Relaxed crystal structures

ZnNi2ZrO5 (Cmcm), relaxed in r2SCAN+U:
{"group": "Cmcm", "cell": {"a": 3.797, "b": 5.473, "c": 18.668}, "sites": [["Zn", "4c", 0, 0.1055, 0.25], ["Ni", "8f", 0, 0.4918, 0.1394], ["Zr", "4a", 0, 0, 0], ["O", "4c", 0, 0.4717, 0.25], ["O", "8f", 0, 0.1048, 0.1353], ["O", "8f", 0, 0.3417, 0.5429]]}

ZnNi2ZrO5 (P3), relaxed in r2SCAN+U:
{"group": "P3", "cell": {"a": 5.242, "c": 12.168}, "sites": [["Zr", "1c", "2/3", "1/3", 0.09], ["Zn", "1b", "1/3", "2/3", 0.114], ["Zn", "1c", "2/3", "1/3", 0.3586], ["Zr", "1a", 0, 0, 0.2713], ["Zn", "1a", 0, 0, 0.5138], ["Zr", "1b", "1/3", "2/3", 0.4891], ["Ni", "3d", 0.3424, 0.0086, 0.6997], ["Ni", "3d", 0.3205, 0.3295, 0.8966], ["O", "3d", 0.3525, -0.0027, -0.0088], ["O", "3d", 0.3494, 0.3331, 0.1953], ["O", "3d", 0.2989, -0.0153, 0.3978], ["O", "3d", 0.3171, 0.3433, 0.6029], ["O", "1a", 0, 0, 0.7975], ["O", "1b", "1/3", "2/3", 0.7971], ["O", "1c", "2/3", "1/3", 0.7971]]}

ZnNi2ZrO5 (P21/c), relaxed in r2SCAN+U:
{"group": "P2_1/c", "cell": {"a": 24.749, "b": 5.923, "c": 5.254, "beta": 88.91}, "sites": [["O", "4e", 0.0077, 0.1509, 0.3185], ["Zr", "4e", 0.0533, 0.0781, 0.6438], ["O", "4e", 0.0977, 0.1421, 0.9675], ["O", "4e", 0.1076, 0.6406, 0.9691], ["Zr", "4e", 0.1511, 0.5745, 0.6357], ["O", "4e", 0.2011, 0.6492, 0.3154], ["O", "4e", 0.2109, 0.1208, 0.2642], ["Zn", "4e", 0.2544, 0.1289, 0.9266], ["Zn", "4e", 0.2567, 0.6222, 0.9439], ["O", "4e", 0.3055, 0.121, 0.6016], ["O", "4e", 0.3059, 0.6263, 0.5952], ["Ni", "4e", 0.3539, 0.1244, 0.2609], ["Ni", "4e", 0.3544, 0.626, 0.2622], ["O", "4e", 0.4025, 0.1261, 0.9252], ["O", "4e", 0.403, 0.624, 0.9236], ["Ni", "4e", 0.4514, 0.1251, 0.5872], ["Ni", "4e", 0.4514, 0.6248, 0.5871], ["O", "4e", 0.5001, 0.125, 0.2499]]}

ZnNi2ZrO5 (Cmcm), relaxed in r2SCAN+U:
{"group": "Cmcm", "cell": {"a": 2.998, "b": 9.777, "c": 12.281}, "sites": [["Zn", "4a", 0, 0, 0], ["Ni", "8f", 0, 0.269, 0.1028], ["Zr", "4c", 0, 0.5217, 0.25], ["O", "4c", 0, 0.1699, 0.25], ["O", "8f", 0, 0.3599, 0.5554], ["O", "8f", 0, 0.0817, 0.6488]]}

ZnNiZrO4 (P4122), relaxed in r2SCAN+U:
{"group": "P4_122", "cell": {"a": 6.124, "c": 8.648}, "sites": [["Ni", "4a", 0, 0.2339, 0], ["Zr", "4b", 0.5, 0.2213, 0], ["Zn", "4c", 0.2529, 0.2529, 0.375], ["O", "8d", -0.0051, 0.7528, 0.2599], ["O", "8d", 0.5223, 0.2539, 0.2418]]}

ZnNi2ZrO5 (Cm), relaxed in r2SCAN+U:
{"group": "Cm", "cell": {"a": 10.602, "b": 5.986, "c": 25.186, "beta": 95.25}, "sites": [["Zr", "2a", 0, 0, 0], ["Zr", "2a", 0.8401, 0, 0.1022], ["Zr", "2a", 0.6823, 0, 0.2038], ["Zr", "2a", 0.5275, 0, 0.3058], ["Zr", "2a", 0.3726, 0, 0.4078], ["Zr", "2a", 0.2147, 0, 0.5091], ["Zr", "2a", 0.0565, 0, 0.6101], ["Zr", "2a", 0.9158, 0, 0.7172], ["Zn", "2a", 0.5068, 0, 0.0782], ["Zn", "2a", 0.1677, 0, 0.1283], ["Zn", "2a", 0.1983, 0, 0.283], ["Zn", "2a", 0.8564, 0, 0.3288], ["Zn", "2a", 0.8863, 0, 0.4857], ["Zn", "2a", 0.5489, 0, 0.5328], ["Zn", "4b", 0.3196, 0.2412, 0.6127], ["Ni", "4b", 0.2391, 0.2447, 0.0032], ["Ni", "4b", 0.9325, 0.2503, 0.2044], ["Ni", "4b", 0.6222, 0.2499, 0.4074], ["Ni", "4b", 0.1667, 0.2585, 0.7108], ["Ni", "2a", 0.7757, 0, 0.812], ["Ni", "2a", 0.2784, 0, 0.8076], ["Ni", "4b", 0.0288, 0.2603, 0.8098], ["Ni", "2a", 0.6309, 0, 0.9074], ["Ni", "2a", 0.1329, 0, 0.9029], ["Ni", "4b", 0.8797, 0.2588, 0.9056], ["O", "2a", 0.1641, 0, 0.0488], ["O", "2a", 0.6755, 0, 0.0503], ["O", "4b", 0.9124, 0.2309, 0.0505], ["O", "2a", 0.0001, 0, 0.1562], ["O", "2a", 0.509, 0, 0.158], ["O", "4b", 0.7624, 0.2314, 0.1538], ["O", "2a", 0.8559, 0, 0.2499], ["O", "2a", 0.3651, 0, 0.2528], ["O", "4b", 0.6039, 0.2317, 0.2546], ["O", "2a", 0.6896, 0, 0.359], ["O", "2a", 0.1986, 0, 0.3619], ["O", "4b", 0.451, 0.2317, 0.357], ["O", "2a", 0.5461, 0, 0.4533], ["O", "2a", 0.0538, 0, 0.456], ["O", "4b", 0.2931, 0.2317, 0.458], ["O", "2a", 0.3803, 0, 0.562], ["O", "2a", 0.8843, 0, 0.5654], ["O", "4b", 0.1413, 0.231, 0.5603], ["O", "2a", 0.23, 0, 0.6588], ["O", "2a", 0.7516, 0, 0.6659], ["O", "4b", -0.0074, 0.2246, 0.6639], ["O", "2a", 0.1007, 0, 0.7608], ["O", "2a", 0.612, 0, 0.7637], ["O", "4b", 0.8456, 0.2449, 0.7644], ["O", "2a", 0.955, 0, 0.8573], ["O", "2a", 0.4547, 0, 0.8577], ["O", "4b", 0.704, 0.2493, 0.8577], ["O", "2a", 0.8122, 0, 0.9542], ["O", "2a", 0.2969, 0, 0.951], ["O", "4b", 0.5623, 0.2558, 0.9512]]}

ZnNi2ZrO5 (Pmma), relaxed in r2SCAN+U:
{"group": "Pmma", "cell": {"a": 4.116, "b": 4.119, "c": 47.275}, "sites": [["Zr", "2e", 0.25, 0, 0.0274], ["Zr", "2f", 0.25, 0.5, 0.0823], ["Zr", "2f", 0.75, 0.5, 0.1372], ["Zr", "2e", 0.75, 0, 0.1912], ["O", "2e", 0.75, 0, 0.0176], ["O", "2f", 0.25, 0.5, 0.0373], ["O", "2e", 0.25, 0, 0.0725], ["O", "2f", 0.75, 0.5, 0.0922], ["O", "2f", 0.25, 0.5, 0.1273], ["O", "2e", 0.75, 0, 0.1468], ["O", "2f", 0.75, 0.5, 0.1823], ["O", "2e", 0.25, 0, 0.199], ["Zn", "2e", 0.25, 0, 0.2416], ["Zn", "2f", 0.75, 0.5, 0.2511], ["O", "2e", 0.75, 0, 0.2398], ["O", "2f", 0.25, 0.5, 0.2517], ["Zn", "2e", 0.75, 0, 0.2995], ["Zn", "2f", 0.25, 0.5, 0.2955], ["O", "2e", 0.25, 0, 0.2989], ["O", "2f", 0.75, 0.5, 0.2962], ["Ni", "2e", 0.25, 0, 0.3435], ["Ni", "2f", 0.75, 0.5, 0.3436], ["O", "2e", 0.75, 0, 0.3439], ["O", "2f", 0.25, 0.5, 0.3438], ["Ni", "2e", 0.75, 0, 0.3885], ["Ni", "2f", 0.25, 0.5, 0.3882], ["O", "2e", 0.25, 0, 0.3884], ["O", "2f", 0.75, 0.5, 0.3882], ["Ni", "2e", 0.25, 0, 0.433], ["Ni", "2f", 0.75, 0.5, 0.433], ["O", "2e", 0.75, 0, 0.433], ["O", "2f", 0.25, 0.5, 0.433], ["Ni", "2e", 0.75, 0, 0.4777], ["Ni", "2f", 0.25, 0.5, 0.4777], ["O", "2e", 0.25, 0, 0.4777], ["O", "2f", 0.75, 0.5, 0.4776]]}

ZnNi2ZrO5 (Pc), relaxed in r2SCAN+U:
{"group": "Pc", "cell": {"a": 24.66, "b": 5.924, "c": 5.21, "beta": 89.82}, "sites": [["O", "2a", 0.004, 0.1053, 0.575], ["O", "2a", 0.9958, 0.6344, 0.6087], ["Zr", "2a", 0.0554, 0.1802, 0.2659], ["O", "2a", 0.0991, 0.107, 0.9306], ["O", "2a", 0.1084, 0.6031, 0.9406], ["Zr", "2a", 0.154, 0.6792, 0.2651], ["O", "2a", 0.1989, 0.6083, 0.5941], ["O", "2a", 0.2086, 0.1082, 0.5935], ["Zr", "2a", 0.2538, 0.1791, 0.2634], ["O", "2a", 0.299, 0.1035, 0.937], ["O", "2a", 0.3085, 0.6073, 0.9283], ["Zr", "2a", 0.3524, 0.6809, 0.2599], ["O", "2a", 0.4026, 0.6012, 0.5724], ["O", "2a", 0.4124, 0.1288, 0.6164], ["Zn", "2a", 0.457, 0.1205, 0.9477], ["Zn", "2a", 0.4578, 0.6275, 0.9283], ["O", "2a", 0.5077, 0.1289, 0.2679], ["O", "2a", 0.5078, 0.6238, 0.2736], ["Ni", "2a", 0.5565, 0.126, 0.6032], ["Ni", "2a", 0.5568, 0.6236, 0.602], ["O", "2a", 0.6052, 0.124, 0.934], ["O", "2a", 0.6057, 0.6258, 0.9354], ["Ni", "2a", 0.6546, 0.1248, 0.2668], ["Ni", "2a", 0.6546, 0.6253, 0.267], ["O", "2a", 0.7036, 0.1249, 0.599], ["O", "2a", 0.7034, 0.6252, 0.599], ["Ni", "2a", 0.7527, 0.1252, 0.9314], ["Ni", "2a", 0.7525, 0.6249, 0.931], ["O", "2a", 0.8016, 0.1258, 0.2618], ["O", "2a", 0.8012, 0.624, 0.2649], ["Ni", "2a", 0.8496, 0.1285, 0.595], ["Ni", "2a", 0.8514, 0.6206, 0.5961], ["O", "2a", 0.8992, 0.1273, 0.9195], ["O", "2a", 0.8994, 0.6261, 0.9354], ["Zn", "2a", 0.9424, 0.1269, 0.2571], ["Zn", "2a", 0.9585, 0.6361, 0.2577]]}

ZnNi2ZrO5 (Pmma), relaxed in r2SCAN+U:
{"group": "Pmma", "cell": {"a": 4.119, "b": 4.137, "c": 46.738}, "sites": [["Zr", "2e", 0.25, 0, 0.0277], ["Zr", "2f", 0.25, 0.5, 0.0829], ["Zr", "2f", 0.75, 0.5, 0.1384], ["Zr", "2e", 0.75, 0, 0.1927], ["O", "2e", 0.75, 0, 0.0178], ["O", "2f", 0.25, 0.5, 0.0375], ["O", "2e", 0.25, 0, 0.0731], ["O", "2f", 0.75, 0.5, 0.0929], ["O", "2f", 0.25, 0.5, 0.1284], ["O", "2e", 0.75, 0, 0.1479], ["O", "2f", 0.75, 0.5, 0.1839], ["O", "2e", 0.25, 0, 0.2004], ["Zn", "2e", 0.25, 0, 0.244], ["Zn", "2f", 0.75, 0.5, 0.2502], ["O", "2e", 0.75, 0, 0.2421], ["O", "2f", 0.25, 0.5, 0.2513], ["Ni", "2e", 0.75, 0, 0.2952], ["Ni", "2f", 0.25, 0.5, 0.2949], ["O", "2e", 0.25, 0, 0.2956], ["O", "2f", 0.75, 0.5, 0.2945], ["Ni", "2e", 0.25, 0, 0.3405], ["Zn", "2f", 0.75, 0.5, 0.3407], ["O", "2e", 0.75, 0, 0.3402], ["O", "2f", 0.25, 0.5, 0.3409], ["Ni", "2e", 0.75, 0, 0.3862], ["Ni", "2f", 0.25, 0.5, 0.3862], ["O", "2e", 0.25, 0, 0.3862], ["O", "2f", 0.75, 0.5, 0.3862], ["Ni", "2e", 0.25, 0, 0.4318], ["Zn", "2f", 0.75, 0.5, 0.4319], ["O", "2e", 0.75, 0, 0.4318], ["O", "2f", 0.25, 0.5, 0.4318], ["Ni", "2e", 0.75, 0, 0.4775], ["Ni", "2f", 0.25, 0.5, 0.4773], ["O", "2e", 0.25, 0, 0.4771], ["O", "2f", 0.75, 0.5, 0.478]]}

ZnNi2ZrO5 (C2), relaxed in r2SCAN+U:
{"group": "C2", "cell": {"a": 5.22, "b": 15.309, "c": 5.231, "beta": 109.08}, "sites": [["Zn", "2a", 0, 0.0087, 0], ["Zn", "2b", 0, 0.5, 0.5], ["Ni", "2a", 0, 0.1968, 0], ["Ni", "2a", 0, 0.6027, 0], ["Ni", "2a", 0, 0.8068, 0], ["Ni", "2b", 0, 0.3024, 0.5], ["Zr", "2a", 0, 0.4063, 0], ["Zr", "2b", 0, 0.6999, 0.5], ["O", "4c", 0.2335, 0.6035, 0.7581], ["O", "4c", 0.2339, 0.2931, 0.2402], ["O", "4c", 0.2402, 0.3989, 0.7533], ["O", "4c", 0.2344, 0.7118, 0.2408], ["O", "4c", 0.2278, 0.5025, 0.2231]]}
